Relaxed structures from a DFT study of interstitial H in a stack of monoclinic HfO2(010) between TiN(001) electrodes

They can include metastable forms and reference structures, such as a clean host or a free molecule. Learned potentials proposed many of the starting structures, and made any amorphous part.

A periodic cell (HHf56N60O112Ti60), relaxed in r2SCAN:
289
Lattice="10.59 0 0 3.6134 10.0883 0 0.1023 0.1834 29.9502" pbc="T T T"
Ti 3.29 1.363 0.036
Ti 8.025 4.882 0.038
N 5.955 5.283 0.015
Ti 3.886 5.777 0.009
N 12.416 6.137 0.023
Ti 10.398 6.565 0.005
Ti 6.273 7.393 0.027
Ti 8.648 9.083 0.026
N 6.573 9.458 0.017
N 9.411 0.229 0.064
Ti 7.37 0.64 0.066
N 5.307 1.071 0.067
Ti 9.697 2.339 0.077
Ti 5.703 3.155 0.065
Ti 1.474 4.098 0.07
N 10.707 8.649 0.065
Ti 4.475 9.824 0.072
Ti 12.692 8.233 0.16
N 7.375 0.664 2.143
N 3.263 1.49 2.09
Ti 1.207 1.909 2.093
N 9.743 2.353 2.119
Ti 7.693 2.777 2.122
N 5.636 3.182 2.113
Ti 3.579 3.611 2.067
N 1.521 4.017 2.114
Ti 10.064 4.463 2.11
N 8.003 4.871 2.106
Ti 5.95 5.289 2.111
N 3.893 5.7 2.1
Ti 12.418 6.106 2.139
N 10.368 6.55 2.128
Ti 8.312 6.966 2.11
N 6.267 7.373 2.104
Ti 4.22 7.784 2.081
N 12.735 8.226 2.13
N 8.62 9.062 2.134
Ti 6.58 9.469 2.126
N 4.509 9.896 2.118
Ti 9.427 0.261 2.155
Ti 5.312 1.069 2.156
Ti 10.656 8.642 2.169
N 9.43 0.243 4.237
N 5.319 1.085 4.242
Ti 3.262 1.507 4.212
N 1.211 1.92 4.2
Ti 9.744 2.349 4.219
N 7.687 2.77 4.234
Ti 5.63 3.197 4.205
N 3.578 3.599 4.216
Ti 1.522 4.028 4.214
N 10.056 4.449 4.245
Ti 8.003 4.871 4.242
N 5.946 5.28 4.231
Ti 3.896 5.693 4.239
N 12.426 6.124 4.248
N 8.314 6.965 4.248
Ti 6.258 7.373 4.243
N 4.203 7.798 4.209
N 6.567 9.483 4.237
Ti 4.508 9.898 4.215
Ti 7.381 0.668 4.261
Ti 10.364 6.548 4.274
Ti 12.734 8.226 4.25
N 10.678 8.653 4.271
Ti 8.629 9.052 4.257
Ti 9.445 0.253 6.331
Ti 5.321 1.105 6.327
N 3.264 1.501 6.321
Ti 1.221 1.936 6.288
N 9.743 2.347 6.325
Ti 7.67 2.78 6.341
Ti 3.575 3.588 6.342
N 1.526 4.023 6.335
N 3.888 5.695 6.34
N 6.256 7.373 6.334
Ti 4.207 7.792 6.325
N 12.74 8.234 6.338
N 4.514 9.906 6.315
N 7.382 0.675 6.366
N 5.623 3.188 6.384
Ti 10.057 4.447 6.398
N 7.993 4.864 6.356
Ti 5.936 5.267 6.354
Ti 12.423 6.123 6.374
N 10.372 6.549 6.356
Ti 8.321 6.959 6.401
Ti 10.669 8.656 6.4
N 8.626 9.079 6.352
Ti 6.572 9.482 6.361
Ti 7.389 0.796 8.42
Ti 3.247 1.521 8.389
N 1.22 1.928 8.362
Ti 9.792 2.286 8.378
Ti 1.546 3.977 8.388
Ti 7.921 4.765 8.408
Ti 3.898 5.685 8.4
Ti 10.419 6.535 8.385
Ti 6.18 7.354 8.38
N 4.205 7.802 8.408
Ti 12.824 8.287 8.376
Ti 8.611 9.183 8.373
Ti 4.509 9.927 8.369
N 9.46 0.253 8.495
N 5.323 1.096 8.459
N 7.67 2.777 8.458
N 3.541 3.581 8.482
N 8.342 6.965 8.543
N 6.569 9.463 8.538
Ti 5.572 3.142 8.592
N 10.046 4.439 8.58
N 5.929 5.268 8.576
N 12.436 6.162 8.563
N 10.666 8.686 8.561
O 3.186 1.353 10.45
O 9.93 2.266 10.483
O 3.833 5.589 10.515
O 6.377 7.326 10.5
O 4.511 9.888 10.463
O 7.704 0.651 10.554
O 5.248 3.341 10.636
O 12.09 4.241 10.601
O 7.97 4.93 10.599
O 12.648 8.354 10.573
Hf 9.998 4.172 10.743
O 10.44 6.576 10.698
Hf 8.336 6.915 10.661
O 8.581 8.995 10.739
Hf 10.646 8.958 10.697
Hf 6.426 9.508 10.737
Hf 12.618 6.309 10.842
Hf 9.699 0.346 11.128
Hf 5.73 5.241 11.227
Hf 3.231 3.101 11.32
O 5.258 6.669 12.586
O 1.713 2.72 12.726
O 9.707 4.211 12.802
O 4.12 4.275 12.838
O 11.004 9.028 12.813
O 6.289 9.346 12.824
O 9.33 1.397 12.912
O 4.213 1.711 12.873
O 6.756 4.303 12.889
O 12.555 6.169 12.857
O 8.525 6.822 12.862
O 3.335 9.114 12.854
Hf 10.736 2.729 13.828
Hf 5.439 3.034 13.846
Hf 4.816 8.071 13.754
Hf 9.899 7.831 13.975
Hf 8.252 5.028 14.095
Hf 3.746 0.296 14.234
Hf 2.877 5.176 14.278
Hf 12.689 9.963 14.26
O 5.553 1.214 14.908
O 9.982 6.134 14.937
O 10.748 1.047 14.978
O 4.471 6.282 14.988
O 8.592 8.858 15.149
O 1.497 3.814 15.242
O 6.833 3.772 15.347
O 4.211 3.731 15.391
O 9.44 3.72 15.372
O 11.238 8.754 15.397
O 5.979 8.875 15.353
O 3.31 8.734 15.466
O 7.289 6.273 15.569
O 8.165 1.154 15.713
O 2.81 1.252 15.675
O 12.575 6.209 15.825
Hf 5.584 5.232 16.317
Hf 6.46 0.163 16.366
Hf 10.879 5.119 16.428
Hf 4.712 10.166 16.448
Hf 8.175 2.888 16.831
Hf 7.318 7.927 16.783
Hf 2.86 2.922 16.856
Hf 12.613 7.914 16.908
O 1.15 1.852 17.512
O 5.625 6.915 17.492
O 10.86 6.87 17.547
O 6.449 1.84 17.567
O 8.751 9.327 17.792
O 6.937 4.33 17.937
O 9.586 4.268 17.895
O 4.289 4.355 17.855
O 3.47 9.32 17.944
O 1.652 4.282 17.969
O 6.12 9.337 17.956
O 11.385 9.347 18.024
O 3.812 1.879 18.329
O 8.232 6.894 18.317
O 9.082 1.826 18.354
O 2.938 6.889 18.402
Hf 5.518 3.082 18.945
Hf 10.814 2.889 19.016
Hf 4.695 7.917 19.028
Hf 9.964 7.93 19.002
H 6.27 0.868 19.203
Hf 8.243 5.141 19.439
Hf 7.354 10.177 19.383
Hf 2.938 5.149 19.466
Hf 12.716 10.184 19.465
O 5.691 1.125 19.947
O 10.851 1.151 20.09
O 4.707 6.169 20.086
O 9.969 6.209 20.119
O 6.825 3.765 20.445
O 5.97 8.818 20.448
O 1.532 3.76 20.467
O 11.266 8.782 20.512
O 8.617 8.878 20.545
O 4.198 3.743 20.554
O 9.461 3.744 20.554
O 3.342 8.798 20.58
O 2.976 1.144 20.921
O 7.316 6.214 20.895
O 8.184 1.137 20.974
O 12.663 6.198 20.967
Hf 1.15 0.147 21.611
Hf 10.9 5.144 21.593
Hf 5.626 5.154 21.622
Hf 10.107 10.151 21.713
Hf 7.332 7.925 22.006
Hf 12.658 7.934 22.048
Hf 2.91 2.856 22.06
Hf 8.236 2.857 22.105
O 1.174 1.871 22.672
O 10.937 6.848 22.745
O 5.585 6.899 22.696
O 6.429 1.804 22.767
O 9.612 4.347 23.024
O 6.946 4.242 23.1
O 1.75 4.267 23.099
O 4.318 4.291 23.099
O 6.15 9.342 23.075
O 8.757 9.328 23.11
O 11.432 9.323 23.125
O 3.475 9.405 23.066
O 8.253 6.856 23.436
O 9.266 1.836 23.531
O 3.731 1.838 23.625
O 2.957 6.967 23.605
Hf 10.879 3.056 24.23
Hf 9.949 7.872 24.211
Hf 4.725 8.11 24.203
Hf 5.458 2.909 24.289
Hf 8.164 5.149 24.618
Hf 3.002 5.211 24.57
Hf 7.353 10.073 24.656
Hf 12.659 10.123 24.694
O 5.232 1.241 25.517
O 11.854 4.774 25.464
O 4.727 6.539 25.53
O 0.831 1.788 25.627
O 9.373 3.781 25.624
O 6.794 3.904 25.608
O 9.622 6.342 25.587
O 8.57 8.709 25.604
O 11.174 8.88 25.565
O 5.882 9.074 25.616
O 4.133 3.934 25.705
O 3.316 8.855 25.707
O 8.001 1.347 25.78
Hf 10.019 10.139 26.637
Hf 6.036 5.425 26.934
Hf 10.515 4.847 27.08
Hf 7.906 2.856 27.251
Hf 8.493 7.27 27.272
Hf 4.534 8.094 27.296
Hf 1.158 1.81 27.631
O 8.131 5.057 27.726
O 3.179 1.799 27.765
Hf 3.716 3.724 27.792
O 4.115 5.899 27.842
O 6.425 7.355 27.756
O 9.875 2.797 27.882
O 5.833 3.504 27.883
O 1.641 4.025 27.875
O 10.389 6.65 27.926
O 4.5 9.977 27.935
O 8.907 9.159 27.984
O 7.334 1.067 28.062
N 4.275 7.98 29.724
N 1.285 2.053 29.88
N 7.805 2.968 29.885
N 3.684 3.773 29.89
N 10.163 4.646 29.932
N 8.415 7.149 29.858

A periodic cell (HHf56N60O112Ti60), relaxed in r2SCAN:
289
Lattice="10.59 0 0 3.6134 10.0883 0 0.1023 0.1834 29.9502" pbc="T T T"
Ti 3.292 1.368 0.037
Ti 8.026 4.887 0.037
N 5.956 5.288 0.019
Ti 3.888 5.784 0.009
N 12.417 6.141 0.025
Ti 10.397 6.568 0.004
Ti 6.275 7.397 0.027
Ti 8.648 9.085 0.024
N 6.574 9.462 0.019
N 9.412 0.233 0.066
Ti 7.371 0.645 0.064
N 5.308 1.075 0.068
Ti 9.698 2.345 0.078
Ti 5.705 3.16 0.065
Ti 1.475 4.103 0.072
N 10.707 8.653 0.066
Ti 4.475 9.827 0.073
Ti 12.692 8.237 0.162
N 7.376 0.666 2.143
N 3.264 1.493 2.092
Ti 1.208 1.913 2.096
N 9.744 2.356 2.121
Ti 7.693 2.78 2.125
N 5.637 3.185 2.115
Ti 3.58 3.615 2.07
N 1.522 4.02 2.116
Ti 10.065 4.466 2.113
N 8.004 4.873 2.107
Ti 5.951 5.292 2.113
N 3.894 5.703 2.102
Ti 12.419 6.109 2.141
N 10.369 6.552 2.13
Ti 8.312 6.968 2.113
N 6.268 7.376 2.106
Ti 4.221 7.787 2.084
N 12.735 8.228 2.131
N 8.62 9.064 2.134
Ti 6.581 9.471 2.128
N 4.51 9.899 2.119
Ti 9.427 0.264 2.156
Ti 5.314 1.071 2.157
Ti 10.656 8.644 2.17
N 9.431 0.244 4.238
N 5.321 1.085 4.243
Ti 3.263 1.508 4.213
N 1.212 1.921 4.202
Ti 9.745 2.35 4.22
N 7.688 2.77 4.235
Ti 5.63 3.198 4.209
N 3.579 3.599 4.219
Ti 1.524 4.029 4.217
N 10.057 4.449 4.247
Ti 8.004 4.872 4.245
N 5.947 5.281 4.233
Ti 3.897 5.693 4.242
N 8.315 6.966 4.25
Ti 6.258 7.373 4.244
N 4.204 7.799 4.211
N 6.568 9.483 4.238
Ti 4.509 9.899 4.216
Ti 7.382 0.669 4.262
N 12.427 6.125 4.251
Ti 10.365 6.549 4.276
Ti 12.735 8.226 4.251
N 10.679 8.653 4.271
Ti 8.63 9.053 4.259
Ti 9.447 0.251 6.332
Ti 5.322 1.103 6.327
N 3.265 1.5 6.323
Ti 1.223 1.935 6.29
N 9.745 2.345 6.325
Ti 7.672 2.779 6.341
Ti 3.575 3.587 6.346
N 1.527 4.022 6.338
N 3.889 5.694 6.344
N 6.256 7.372 6.336
Ti 4.207 7.79 6.327
N 12.742 8.233 6.339
N 4.515 9.904 6.316
N 7.383 0.674 6.365
N 5.624 3.187 6.386
Ti 10.059 4.446 6.4
N 7.994 4.862 6.357
Ti 5.937 5.267 6.357
Ti 12.424 6.122 6.378
N 10.374 6.548 6.358
Ti 8.323 6.957 6.402
Ti 10.671 8.654 6.399
N 8.627 9.078 6.351
Ti 6.573 9.481 6.362
Ti 7.392 0.795 8.419
Ti 3.249 1.516 8.39
N 1.221 1.925 8.364
Ti 9.793 2.284 8.378
Ti 1.547 3.973 8.391
Ti 7.922 4.76 8.408
Ti 3.899 5.682 8.405
Ti 10.423 6.531 8.387
Ti 6.178 7.352 8.382
N 4.206 7.799 8.412
Ti 12.827 8.284 8.377
Ti 8.612 9.183 8.371
Ti 4.512 9.925 8.369
N 9.463 0.25 8.495
N 5.325 1.093 8.459
N 7.673 2.774 8.459
N 3.54 3.577 8.492
N 8.342 6.961 8.539
N 6.571 9.459 8.54
Ti 5.574 3.138 8.583
N 10.047 4.437 8.583
N 5.93 5.264 8.581
N 12.438 6.158 8.572
N 10.668 8.683 8.556
O 7.708 0.652 10.548
O 3.195 1.345 10.451
O 9.929 2.26 10.482
O 3.835 5.575 10.529
O 6.374 7.321 10.506
O 4.516 9.886 10.463
O 5.252 3.334 10.642
O 12.09 4.238 10.611
O 7.968 4.922 10.605
Hf 8.335 6.91 10.644
O 12.651 8.35 10.572
Hf 9.996 4.165 10.745
O 10.442 6.576 10.711
O 8.583 8.987 10.747
Hf 10.647 8.96 10.687
Hf 6.43 9.503 10.74
Hf 12.621 6.306 10.847
Hf 9.703 0.338 11.123
Hf 5.74 5.225 11.228
Hf 3.236 3.099 11.305
O 5.26 6.636 12.601
O 1.73 2.66 12.709
O 9.722 4.19 12.808
O 11.017 9.031 12.795
O 6.293 9.326 12.828
O 9.356 1.379 12.909
O 4.259 1.669 12.88
O 4.106 4.242 12.854
O 6.752 4.274 12.907
O 12.544 6.173 12.871
O 8.517 6.777 12.856
O 3.356 9.089 12.858
Hf 10.764 2.711 13.819
Hf 4.835 8.049 13.765
Hf 5.429 3.014 13.864
Hf 9.934 7.769 13.906
Hf 8.251 5.007 14.098
Hf 3.748 0.275 14.24
Hf 2.893 5.182 14.287
Hf 12.723 9.952 14.258
O 9.988 6.109 14.932
O 10.738 1.045 15.002
O 5.508 1.226 15.003
O 4.493 6.263 15.015
O 8.637 8.823 15.08
O 1.503 3.813 15.226
O 4.208 3.727 15.408
O 6.828 3.721 15.378
O 9.449 3.698 15.367
O 11.272 8.691 15.353
O 6.007 8.857 15.358
O 3.34 8.723 15.475
O 7.296 6.226 15.586
O 8.131 1.121 15.692
O 2.79 1.251 15.658
O 12.592 6.196 15.836
Hf 10.073 10.105 16.272
Hf 10.892 5.116 16.432
Hf 5.586 5.189 16.361
Hf 4.734 10.156 16.463
Hf 8.216 2.881 16.802
Hf 7.319 7.894 16.795
Hf 2.86 2.917 16.861
Hf 12.638 7.902 16.915
O 1.151 1.842 17.525
O 5.643 6.882 17.52
O 10.874 6.865 17.543
O 6.489 1.692 17.652
O 8.764 9.273 17.732
O 4.292 4.323 17.891
O 9.588 4.252 17.883
O 6.932 4.207 17.963
O 1.652 4.276 17.965
O 3.483 9.315 17.954
O 6.142 9.319 17.963
O 11.39 9.345 17.99
O 9.062 1.806 18.338
O 3.819 1.856 18.295
O 8.238 6.851 18.307
H 6.833 1.145 18.378
O 2.955 6.886 18.399
Hf 10.806 2.884 19.023
Hf 4.715 7.92 19.042
Hf 9.959 7.922 18.998
Hf 5.465 3.013 19.084
Hf 3.785 0.118 19.417
Hf 8.226 5.118 19.446
Hf 2.931 5.157 19.469
Hf 12.715 10.164 19.476
O 5.562 1.174 20.06
O 10.816 1.155 20.1
O 4.698 6.173 20.104
O 9.962 6.194 20.108
O 9.447 3.736 20.548
O 1.517 3.763 20.462
O 6.809 3.766 20.495
O 5.971 8.823 20.463
O 8.613 8.834 20.513
O 11.26 8.793 20.491
O 4.171 3.759 20.576
O 3.34 8.791 20.583
O 2.9 1.163 20.897
O 7.312 6.215 20.893
O 8.174 1.153 20.957
O 12.645 6.207 20.959
Hf 1.136 0.149 21.609
Hf 10.89 5.147 21.589
Hf 5.622 5.173 21.648
Hf 10.053 10.219 21.614
Hf 7.328 7.934 22.003
Hf 2.891 2.852 22.073
Hf 8.23 2.856 22.126
Hf 12.634 7.945 22.053
O 1.164 1.871 22.685
O 10.93 6.844 22.745
O 5.588 6.91 22.711
O 6.459 1.808 22.808
O 9.606 4.349 23.021
O 1.745 4.271 23.102
O 4.316 4.296 23.11
O 6.945 4.258 23.114
O 8.738 9.347 23.072
O 11.412 9.323 23.117
O 3.456 9.41 23.065
O 6.134 9.353 23.074
O 8.254 6.866 23.43
O 9.273 1.838 23.543
O 3.74 1.84 23.608
O 2.955 6.971 23.597
Hf 10.88 3.064 24.234
Hf 9.942 7.911 24.178
Hf 4.712 8.126 24.202
Hf 5.466 2.914 24.29
Hf 3.004 5.222 24.573
Hf 8.17 5.167 24.62
Hf 7.345 10.081 24.646
Hf 12.627 10.117 24.674
O 5.212 1.254 25.525
O 11.857 4.8 25.468
O 4.719 6.553 25.533
O 0.894 1.834 25.635
O 9.376 3.789 25.625
O 6.798 3.916 25.613
O 9.62 6.361 25.581
O 8.562 8.725 25.589
O 11.156 8.887 25.569
O 5.873 9.083 25.617
O 4.135 3.947 25.714
O 3.303 8.87 25.703
O 7.985 1.356 25.773
Hf 10.008 10.152 26.635
Hf 6.034 5.433 26.933
Hf 10.52 4.86 27.073
Hf 7.908 2.862 27.244
Hf 8.494 7.276 27.256
Hf 4.536 8.107 27.286
Hf 1.163 1.821 27.637
O 8.13 5.066 27.729
O 3.185 1.806 27.785
Hf 3.718 3.731 27.792
O 4.117 5.908 27.847
O 6.426 7.363 27.754
O 9.876 2.802 27.882
O 5.835 3.511 27.888
O 1.642 4.034 27.88
O 10.385 6.657 27.928
O 4.498 9.986 27.936
O 8.903 9.162 27.982
O 7.335 1.074 28.062
N 4.276 7.986 29.728
N 1.286 2.059 29.887
N 7.806 2.972 29.89
N 3.686 3.78 29.894
N 10.164 4.65 29.937
N 8.416 7.152 29.866

A periodic cell (HHf56N60O112Ti60), relaxed in r2SCAN:
289
Lattice="10.59 0 0 3.6134 10.0883 0 0.1023 0.1834 29.9502" pbc="T T T"
Ti 7.381 0.652 0.04
Ti 3.298 1.38 0.021
N 10.067 4.468 0.003
Ti 8.031 4.888 0.019
N 5.964 5.296 0.026
N 12.424 6.149 0.028
Ti 6.289 7.396 0.023
Ti 8.653 9.089 -0.001
N 6.583 9.47 0.023
N 9.418 0.234 0.068
N 5.312 1.079 0.07
Ti 9.704 2.354 0.07
Ti 5.708 3.17 0.053
Ti 1.485 4.103 0.064
N 10.714 8.656 0.07
Ti 4.483 9.827 0.069
Ti 12.701 8.241 0.169
N 7.38 0.67 2.137
N 3.27 1.498 2.086
Ti 1.214 1.919 2.096
N 9.749 2.36 2.119
Ti 7.699 2.782 2.128
N 5.642 3.188 2.106
Ti 3.585 3.621 2.072
N 1.527 4.023 2.112
Ti 10.069 4.47 2.116
N 8.009 4.877 2.104
Ti 5.956 5.296 2.112
N 3.899 5.708 2.096
Ti 12.423 6.112 2.143
N 10.374 6.555 2.127
Ti 8.32 6.972 2.118
N 6.274 7.38 2.103
Ti 4.228 7.791 2.104
N 12.739 8.232 2.135
N 8.626 9.067 2.129
Ti 6.588 9.475 2.13
N 4.515 9.903 2.117
Ti 9.429 0.27 2.156
Ti 5.32 1.073 2.155
Ti 10.658 8.649 2.169
N 9.434 0.247 4.237
N 5.324 1.087 4.24
Ti 3.267 1.509 4.215
N 1.215 1.923 4.202
Ti 9.749 2.352 4.223
N 7.691 2.772 4.236
Ti 5.634 3.199 4.197
N 3.583 3.602 4.212
Ti 1.527 4.031 4.215
N 10.061 4.451 4.248
Ti 8.007 4.872 4.25
N 5.951 5.282 4.23
Ti 3.901 5.697 4.242
N 12.431 6.127 4.247
Ti 6.264 7.375 4.242
N 4.208 7.802 4.215
Ti 12.737 8.23 4.248
N 6.572 9.485 4.236
Ti 4.514 9.903 4.216
Ti 7.384 0.672 4.264
Ti 10.368 6.55 4.28
N 8.319 6.967 4.25
N 10.682 8.656 4.267
Ti 8.633 9.056 4.263
Ti 9.448 0.253 6.327
Ti 5.322 1.11 6.324
N 3.268 1.5 6.324
Ti 1.226 1.936 6.29
N 9.746 2.346 6.33
Ti 7.67 2.78 6.339
Ti 3.583 3.587 6.332
N 1.53 4.023 6.339
N 3.892 5.695 6.342
N 6.26 7.371 6.338
Ti 4.211 7.794 6.32
N 12.743 8.233 6.338
N 4.518 9.906 6.317
N 7.383 0.674 6.368
N 5.627 3.186 6.38
Ti 10.059 4.442 6.394
N 7.997 4.861 6.361
Ti 5.941 5.26 6.351
Ti 12.426 6.121 6.366
N 10.375 6.547 6.362
Ti 8.323 6.955 6.395
Ti 10.67 8.655 6.393
N 8.628 9.078 6.355
Ti 6.576 9.481 6.354
Ti 7.39 0.789 8.424
Ti 3.25 1.515 8.393
N 1.224 1.925 8.366
Ti 9.799 2.28 8.385
Ti 1.552 3.978 8.395
Ti 7.927 4.763 8.415
Ti 3.903 5.687 8.405
Ti 10.414 6.529 8.387
Ti 6.192 7.349 8.385
N 4.207 7.801 8.398
Ti 12.819 8.283 8.378
Ti 8.609 9.163 8.374
Ti 4.51 9.921 8.374
N 9.461 0.248 8.472
N 5.326 1.091 8.454
N 7.668 2.772 8.455
N 3.546 3.58 8.455
N 12.436 6.157 8.55
N 8.345 6.956 8.547
N 10.666 8.678 8.547
N 6.568 9.455 8.532
Ti 5.566 3.146 8.638
N 10.051 4.431 8.585
N 5.933 5.259 8.551
O 3.201 1.318 10.438
O 7.714 0.634 10.539
O 9.926 2.248 10.475
O 3.852 5.654 10.489
O 6.377 7.31 10.499
O 4.505 9.886 10.453
O 5.219 3.339 10.609
O 12.104 4.235 10.598
O 7.98 4.915 10.588
O 12.645 8.343 10.556
O 10.436 6.569 10.672
Hf 8.33 6.892 10.721
Hf 10.64 8.946 10.712
O 8.573 8.977 10.693
Hf 10.008 4.145 10.785
Hf 6.41 9.484 10.771
Hf 12.625 6.299 10.87
Hf 9.697 0.328 11.172
Hf 5.7 5.229 11.286
Hf 3.203 3.025 11.399
O 5.273 6.664 12.617
O 1.651 2.671 12.701
O 9.692 4.197 12.801
O 4.127 4.27 12.813
O 8.508 6.815 12.846
O 10.958 8.984 12.762
O 6.282 9.337 12.82
O 9.308 1.387 12.919
O 4.166 1.713 12.888
O 6.749 4.264 12.89
O 12.57 6.15 12.85
O 3.331 9.11 12.853
Hf 4.797 8.06 13.802
Hf 10.71 2.722 13.873
Hf 5.431 3.015 13.885
Hf 9.894 7.82 14.002
Hf 8.218 5.018 14.142
Hf 3.736 0.269 14.267
Hf 2.88 5.163 14.306
Hf 12.693 9.968 14.302
O 5.558 1.174 14.874
O 9.966 6.101 14.915
O 10.737 1.03 14.989
O 4.465 6.261 15.014
O 1.476 3.793 15.221
O 8.583 8.833 15.16
O 11.248 8.734 15.34
O 5.979 8.873 15.345
O 4.186 3.72 15.385
O 9.402 3.705 15.371
O 6.804 3.765 15.351
O 3.324 8.71 15.45
O 7.282 6.253 15.583
O 8.158 1.142 15.716
O 2.801 1.248 15.673
O 12.548 6.179 15.792
Hf 6.458 0.136 16.4
Hf 10.859 5.105 16.449
Hf 5.575 5.201 16.392
Hf 4.711 10.152 16.491
Hf 7.314 7.917 16.827
Hf 2.847 2.915 16.875
Hf 8.135 2.878 16.86
Hf 12.633 7.87 16.902
O 1.118 1.848 17.508
O 6.402 1.825 17.532
O 10.855 6.831 17.54
O 5.619 6.906 17.508
O 8.741 9.315 17.777
O 9.569 4.242 17.893
O 4.29 4.298 17.88
O 11.419 9.235 17.892
O 3.445 9.316 17.934
O 1.64 4.274 17.955
O 6.929 4.301 17.956
O 6.11 9.334 17.961
O 3.782 1.839 18.289
O 8.242 6.875 18.306
O 9.002 1.827 18.37
O 2.952 6.864 18.379
Hf 5.498 2.923 19.022
Hf 10.775 2.863 19.031
Hf 4.673 7.943 19.044
Hf 9.975 7.968 19.004
Hf 3.751 0.134 19.444
Hf 8.229 5.13 19.441
H 6.96 0.278 19.544
Hf 2.934 5.14 19.463
Hf 12.545 10.176 19.456
O 10.743 1.143 20.073
O 4.696 6.195 20.093
O 9.959 6.201 20.111
O 5.267 1.359 20.326
O 1.496 3.75 20.453
O 6.819 3.743 20.475
O 5.959 8.823 20.463
O 8.612 8.85 20.484
O 9.442 3.742 20.567
O 4.147 3.803 20.568
O 11.306 8.59 20.567
O 3.318 8.787 20.565
O 2.745 1.18 20.842
O 7.304 6.215 20.883
O 12.672 6.156 20.99
O 8.308 1.098 21.139
Hf 6.483 0.168 21.464
Hf 1.063 0.156 21.561
Hf 5.615 5.15 21.593
Hf 10.89 5.151 21.569
Hf 2.894 2.833 22.019
Hf 7.326 7.937 21.977
Hf 12.64 7.927 22.035
Hf 8.249 2.856 22.144
O 1.145 1.862 22.691
O 5.594 6.895 22.696
O 6.501 1.802 22.828
O 10.959 6.79 22.797
O 9.622 4.342 23.047
O 8.738 9.341 23.038
O 1.768 4.236 23.098
O 4.34 4.278 23.102
O 6.954 4.269 23.105
O 11.404 9.285 23.135
O 3.437 9.397 23.067
O 6.121 9.351 23.051
O 8.26 6.869 23.421
O 3.761 1.827 23.565
O 9.289 1.845 23.61
O 2.985 6.953 23.619
Hf 9.953 7.934 24.132
Hf 4.722 8.11 24.14
Hf 5.494 2.893 24.234
Hf 10.903 3.042 24.213
Hf 3.006 5.193 24.521
Hf 8.19 5.163 24.582
Hf 7.366 10.075 24.58
Hf 12.604 10.098 24.638
O 5.191 1.258 25.516
O 11.869 4.802 25.464
O 4.782 6.58 25.539
O 9.377 3.781 25.643
O 6.807 3.931 25.601
O 9.626 6.357 25.582
O 8.566 8.729 25.584
O 11.145 8.884 25.586
O 5.877 9.075 25.602
O 0.968 1.861 25.651
O 4.148 3.977 25.728
O 3.305 8.874 25.693
O 7.952 1.353 25.765
Hf 9.996 10.162 26.614
Hf 6.041 5.438 26.907
Hf 10.535 4.872 27.027
Hf 7.921 2.865 27.196
Hf 8.502 7.275 27.207
Hf 4.596 8.152 27.169
Hf 1.171 1.832 27.624
O 8.133 5.068 27.744
O 3.198 1.823 27.83
Hf 3.727 3.752 27.756
O 6.452 7.366 27.761
O 9.883 2.79 27.892
O 5.842 3.515 27.895
O 1.647 4.037 27.891
O 4.13 5.932 27.86
O 10.386 6.654 27.937
O 4.513 9.991 27.946
O 8.907 9.158 27.989
O 7.335 1.083 28.062
N 4.288 7.994 29.793
N 1.292 2.066 29.903
N 7.811 2.974 29.912
N 3.695 3.795 29.891
Ti 3.999 5.985 29.941
Ti 10.499 6.751 29.935
N 8.425 7.155 29.893
